Relaxed crystal structures

ScVNi2H6 (Amm2), relaxed in r2SCAN:
{"group": "Amm2", "cell": {"a": 4.206, "b": 3.34, "c": 10.152}, "sites": [["Sc", "2a", 0, 0, 0], ["V", "2b", 0.5, 0, 0.2831], ["Ni", "2a", 0, 0, 0.7154], ["Ni", "2b", 0.5, 0, 0.5697], ["H", "2a", 0, 0, 0.2174], ["H", "2b", 0.5, 0, 0.0885], ["H", "4c", 0.2656, 0, 0.4463], ["H", "4c", 0.2786, 0, 0.8198]]}

VNi3 (I4/mmm), relaxed in r2SCAN:
{"group": "I4/mmm", "cell": {"a": 3.49, "c": 7.131}, "sites": [["V", "2a", 0, 0, 0], ["Ni", "2b", 0, 0, 0.5], ["Ni", "4d", 0, 0.5, 0.25]]}

ScVH4 (P4/mmm), relaxed in r2SCAN:
{"group": "P4/mmm", "cell": {"a": 3.204, "c": 4.455}, "sites": [["V", "1a", 0, 0, 0], ["Sc", "1d", 0.5, 0.5, 0.5], ["H", "4i", 0, 0.5, 0.2216]]}

Sc3VH8 (Pm-3m), relaxed in r2SCAN:
{"group": "Pm-3m", "cell": {"a": 4.606}, "sites": [["V", "1a", 0, 0, 0], ["Sc", "3c", 0, 0.5, 0.5], ["H", "8g", 0.2326, 0.2326, 0.2326]]}

Sc3VH11 (P4/mmm), relaxed in r2SCAN:
{"group": "P4/mmm", "cell": {"a": 4.765, "c": 4.476}, "sites": [["V", "1a", 0, 0, 0], ["Sc", "1c", 0.5, 0.5, 0], ["Sc", "2e", 0, 0.5, 0.5], ["H", "8r", 0.2265, 0.2265, 0.251], ["H", "1d", 0.5, 0.5, 0.5], ["H", "2f", 0, 0.5, 0]]}

Sc2VH6 (Immm), relaxed in r2SCAN:
{"group": "Immm", "cell": {"a": 3.284, "b": 9.692, "c": 4.57}, "sites": [["V", "2a", 0, 0, 0], ["Sc", "4g", 0, 0.3386, 0], ["H", "4j", 0.5, 0, 0.2168], ["H", "8l", 0, 0.158, 0.2374]]}

Ni8H (P-3m1), relaxed in r2SCAN:
{"group": "P-3m1", "cell": {"a": 2.464, "c": 16.452}, "sites": [["H", "1a", 0, 0, 0], ["Ni", "2d", "1/3", "2/3", 0.0684], ["Ni", "2d", "2/3", "1/3", 0.192], ["Ni", "2d", "1/3", "2/3", 0.3149], ["Ni", "2d", "2/3", "1/3", 0.4383]]}
